Relaxed surfaces of SrRhO3 (Pnma)

Miller indices refer to the conventional cell with roughly a = 5.6 Å, b = 7.9 Å, c = 5.6 Å. A slab's termination, or an adsorbate's site, needn't be the most stable one. Unless it was free, the lattice is the bulk crystal's, which may come from another functional.

A (100) slab with H added as an adsorbate (1 H, 48 O, 16 Rh and 16 Sr atoms, net moment 14.5 μB), relaxed in RPBE with the first 40 atoms held:
81
Lattice="5.6472 7.9881 0 -5.6472 7.9881 0 0 0 26.3165" pbc="T T F"
O 1.167 4.105 6.578
O -4.48 7.878 6.578
O 1.167 7.878 6.578
O 1.167 12.093 6.578
Sr 0.039 1.997 7.401
O -2.526 5.991 7.421
O 3.122 5.991 7.421
Sr 0.039 9.985 7.401
O -2.937 9.985 7.573
O 2.711 9.985 7.573
Rh 2.647 4.062 7.723
Rh -3 7.92 7.723
Rh 2.647 7.92 7.723
Rh 2.647 12.05 7.723
Sr -0.039 5.991 7.763
Sr -0.039 13.979 7.763
O -1.155 3.787 8.715
O -1.155 8.195 8.715
O 4.492 8.195 8.715
O -1.155 11.775 8.715
O 1.713 4.345 9.427
O -3.934 7.638 9.427
O 1.713 7.638 9.427
O 1.713 12.333 9.427
Sr -2.713 9.985 10.212
Sr 2.934 9.985 10.212
O -0.444 5.991 10.335
O -0.444 13.979 10.335
O 0.425 1.997 10.364
Rh -0.006 4.014 10.43
Rh -0.006 7.968 10.43
O 0.425 9.985 10.364
Rh -0.006 12.003 10.43
Rh -0.006 15.956 10.43
Sr -2.833 5.991 10.896
Sr 2.814 5.991 10.896
O -1.674 3.704 11.631
O -1.674 8.278 11.631
O 3.973 8.278 11.631
O -1.674 11.692 11.631
O 1.151 4.295 12.183
O -4.503 7.7 12.181
O 1.149 7.692 12.184
O 1.151 12.269 12.182
Sr -0.014 2.003 12.919
Sr -0.023 9.98 12.919
Rh -2.835 8.015 13.385
Rh 2.817 8.009 13.372
O -3.276 9.994 13.446
Rh -2.827 11.972 13.38
Rh 2.817 11.952 13.381
O -2.41 5.993 13.481
O 3.261 5.993 13.454
O 2.366 9.98 13.483
Sr 0.101 5.991 13.6
Sr 0.115 13.969 13.606
O -1.112 3.648 14.394
O -1.133 8.351 14.416
O 4.526 8.368 14.399
O -1.119 11.606 14.41
O 1.668 4.222 15.096
O -3.983 7.812 15.094
O 1.691 7.767 15.109
O 1.667 12.166 15.097
Sr -2.87 10.018 15.991
Sr 2.821 9.993 16.042
Rh -0.174 3.952 16.101
Rh -0.082 8.045 16.064
Rh 5.474 8.064 16.089
Rh -0.156 11.876 16.113
O -0.098 13.981 16.222
Sr -2.787 5.986 16.331
O -0.134 6.014 16.295
O 0.295 2.014 16.396
Sr 2.93 5.969 16.396
O 0.319 9.96 16.453
O -1.664 3.899 17.238
O -1.777 8.132 17.34
O 4.004 8.094 17.25
O -1.64 11.859 17.261
H -1.41 8.346 18.211

A (100) slab with CO added as an adsorbate (1 C, 49 O, 16 Rh and 16 Sr atoms, net moment 15.6 μB), relaxed in RPBE with the first 40 atoms held:
82
Lattice="5.6472 7.9881 0 -5.6472 7.9881 0 0 0 26.3165" pbc="T T F"
O 1.167 4.105 6.578
O -4.48 7.878 6.578
O 1.167 7.878 6.578
O 1.167 12.093 6.578
Sr 0.039 1.997 7.401
O -2.526 5.991 7.421
O 3.122 5.991 7.421
Sr 0.039 9.985 7.401
O -2.937 9.985 7.573
O 2.711 9.985 7.573
Rh 2.647 4.062 7.723
Rh -3 7.92 7.723
Rh 2.647 7.92 7.723
Rh 2.647 12.05 7.723
Sr -0.039 5.991 7.763
Sr -0.039 13.979 7.763
O -1.155 3.787 8.715
O -1.155 8.195 8.715
O 4.492 8.195 8.715
O -1.155 11.775 8.715
O 1.713 4.345 9.427
O -3.934 7.638 9.427
O 1.713 7.638 9.427
O 1.713 12.333 9.427
Sr -2.713 9.985 10.212
Sr 2.934 9.985 10.212
O -0.444 5.991 10.335
O -0.444 13.979 10.335
O 0.425 1.997 10.364
Rh -0.006 4.014 10.43
Rh -0.006 7.968 10.43
O 0.425 9.985 10.364
Rh -0.006 12.003 10.43
Rh -0.006 15.956 10.43
Sr -2.833 5.991 10.896
Sr 2.814 5.991 10.896
O -1.674 3.704 11.631
O -1.674 8.278 11.631
O 3.973 8.278 11.631
O -1.674 11.692 11.631
O 1.151 4.272 12.177
O -4.488 7.713 12.176
O 1.14 7.721 12.18
O 1.144 12.268 12.198
Sr 0.007 9.985 12.924
Sr -0.037 1.966 12.964
O -2.381 5.997 13.434
O 3.22 6.003 13.361
Rh -2.831 8.003 13.378
Rh 2.842 8.023 13.385
Rh -2.829 11.966 13.383
Rh 2.813 11.974 13.393
O -3.283 9.985 13.473
O 2.403 9.99 13.491
Sr 0.132 5.997 13.583
Sr 0.052 14.027 13.567
O -1.089 3.711 14.376
O -1.124 8.362 14.388
O -1.151 11.574 14.411
O 4.509 8.364 14.521
O 1.692 4.19 15.099
O -3.923 7.734 15.101
O 1.653 7.759 15.059
O 1.646 12.223 15.119
O -0.48 13.94 15.94
Sr -2.848 9.965 16.024
Rh -0.151 3.908 16.082
Rh -0.127 8.076 16.066
Sr 2.868 9.94 16.063
Rh -0.163 11.904 16.087
O -0.091 5.981 16.217
Sr -2.664 5.993 16.349
Rh 5.526 7.985 16.287
O 0.339 2.032 16.435
O 0.36 9.989 16.35
Sr 2.79 5.993 16.508
O -1.633 3.886 17.227
O -1.578 8.113 17.231
O 3.839 8.061 17.292
O -1.584 11.818 17.281
C -5.004 7.715 17.965
O -4.699 7.518 19.063

A (100) slab with CO added as an adsorbate (1 C, 49 O, 16 Rh and 16 Sr atoms, net moment 13.3 μB), relaxed in RPBE with the first 40 atoms held:
82
Lattice="5.6472 7.9881 0 -5.6472 7.9881 0 0 0 26.3165" pbc="T T F"
O 1.167 4.105 6.578
O -4.48 7.878 6.578
O 1.167 7.878 6.578
O 1.167 12.093 6.578
Sr 0.039 1.997 7.401
O -2.526 5.991 7.421
O 3.122 5.991 7.421
Sr 0.039 9.985 7.401
O -2.937 9.985 7.573
O 2.711 9.985 7.573
Rh 2.647 4.062 7.723
Rh -3 7.92 7.723
Rh 2.647 7.92 7.723
Rh 2.647 12.05 7.723
Sr -0.039 5.991 7.763
Sr -0.039 13.979 7.763
O -1.155 3.787 8.715
O -1.155 8.195 8.715
O 4.492 8.195 8.715
O -1.155 11.775 8.715
O 1.713 4.345 9.427
O -3.934 7.638 9.427
O 1.713 7.638 9.427
O 1.713 12.333 9.427
Sr -2.713 9.985 10.212
Sr 2.934 9.985 10.212
O -0.444 5.991 10.335
O -0.444 13.979 10.335
O 0.425 1.997 10.364
Rh -0.006 4.014 10.43
Rh -0.006 7.968 10.43
O 0.425 9.985 10.364
Rh -0.006 12.003 10.43
Rh -0.006 15.956 10.43
Sr -2.833 5.991 10.896
Sr 2.814 5.991 10.896
O -1.674 3.704 11.631
O -1.674 8.278 11.631
O 3.973 8.278 11.631
O -1.674 11.692 11.631
O 1.132 4.257 12.2
O -4.506 7.72 12.204
O 1.177 7.709 12.164
O 1.159 12.263 12.185
Sr 0.011 2.01 12.916
Sr -0.041 9.985 12.933
O -2.356 5.974 13.337
Rh -2.801 3.983 13.39
Rh 2.782 3.958 13.417
Rh -2.822 7.972 13.403
Rh 2.848 8.05 13.374
O 2.364 10.012 13.441
O 3.245 6.007 13.468
Sr 0.125 6.056 13.525
Sr 0.116 13.924 13.555
O -3.262 9.956 13.652
O -1.059 8.231 14.389
O -1.096 11.732 14.357
O -1.157 3.574 14.516
O 4.49 8.374 14.45
O 1.565 4.209 15.112
O -3.969 7.675 15.091
O 1.754 7.85 15.104
O 1.689 12.236 15.123
Rh 5.497 7.845 16.001
Sr 2.747 10.045 16.016
Rh -0.37 4.365 16.083
Rh -0.161 8.072 16.138
Rh -0.224 11.872 16.094
Sr -3.031 9.921 16.234
Sr 2.838 5.944 16.385
O 0.271 9.99 16.389
O 0.221 6.153 16.48
O -0.103 13.834 16.53
Sr -3.187 6.075 16.872
O -1.708 8.051 17.213
O -1.782 11.788 17.169
O -1.71 4.009 17.287
O 4.083 8.153 17.497
O -5.017 8.131 17.911
C 5.054 8.236 18.479
O 4.816 8.388 19.657

A (100) slab (48 O, 16 Rh and 16 Sr atoms, net moment 15.6 μB), relaxed in RPBE with the first 40 atoms held:
80
Lattice="5.6472 7.9881 0 -5.6472 7.9881 0 0 0 26.3165" pbc="T T F"
O 1.167 4.105 6.578
O -4.48 7.878 6.578
O 1.167 7.878 6.578
O 1.167 12.093 6.578
Sr 0.039 1.997 7.401
O -2.526 5.991 7.421
O 3.122 5.991 7.421
Sr 0.039 9.985 7.401
O -2.937 9.985 7.573
O 2.711 9.985 7.573
Rh 2.647 4.062 7.723
Rh -3 7.92 7.723
Rh 2.647 7.92 7.723
Rh 2.647 12.05 7.723
Sr -0.039 5.991 7.763
Sr -0.039 13.979 7.763
O -1.155 3.787 8.715
O -1.155 8.195 8.715
O 4.492 8.195 8.715
O -1.155 11.775 8.715
O 1.713 4.345 9.427
O -3.934 7.638 9.427
O 1.713 7.638 9.427
O 1.713 12.333 9.427
Sr -2.713 9.985 10.212
Sr 2.934 9.985 10.212
O -0.444 5.991 10.335
O -0.444 13.979 10.335
O 0.425 1.997 10.364
Rh -0.006 4.014 10.43
Rh -0.006 7.968 10.43
O 0.425 9.985 10.364
Rh -0.006 12.003 10.43
Rh -0.006 15.956 10.43
Sr -2.833 5.991 10.896
Sr 2.814 5.991 10.896
O -1.674 3.704 11.631
O -1.674 8.278 11.631
O 3.973 8.278 11.631
O -1.674 11.692 11.631
O 1.149 4.285 12.184
O -4.499 7.697 12.184
O 1.147 7.7 12.185
O 1.148 12.271 12.185
Sr -0.013 1.997 12.92
Sr -0.01 9.986 12.919
O 3.242 5.99 13.449
Rh -2.833 8.009 13.385
Rh 2.814 8.009 13.384
Rh -2.833 11.961 13.385
Rh 2.814 11.961 13.385
O -2.403 5.993 13.454
O -3.272 9.985 13.479
O 2.378 9.985 13.487
Sr 0.109 5.991 13.602
Sr 0.107 13.979 13.603
O -1.108 3.659 14.379
O -1.118 8.347 14.389
O 4.532 8.338 14.389
O -1.118 11.627 14.391
O 1.665 4.198 15.103
O -3.982 7.786 15.102
O 1.663 7.781 15.102
O 1.666 12.182 15.102
Rh -0.185 3.925 16.09
Rh -0.185 8.052 16.089
Rh 5.466 8.057 16.094
Sr -2.869 9.986 16.051
Sr 2.78 9.98 16.055
Rh -0.18 11.909 16.094
O -0.118 5.99 16.243
O -0.118 13.977 16.241
O 0.289 2 16.397
Sr -2.792 5.989 16.417
Sr 2.866 5.989 16.411
O 0.295 9.981 16.398
O -1.666 3.886 17.234
O -1.662 8.095 17.235
O 3.988 8.095 17.244
O -1.658 11.868 17.242
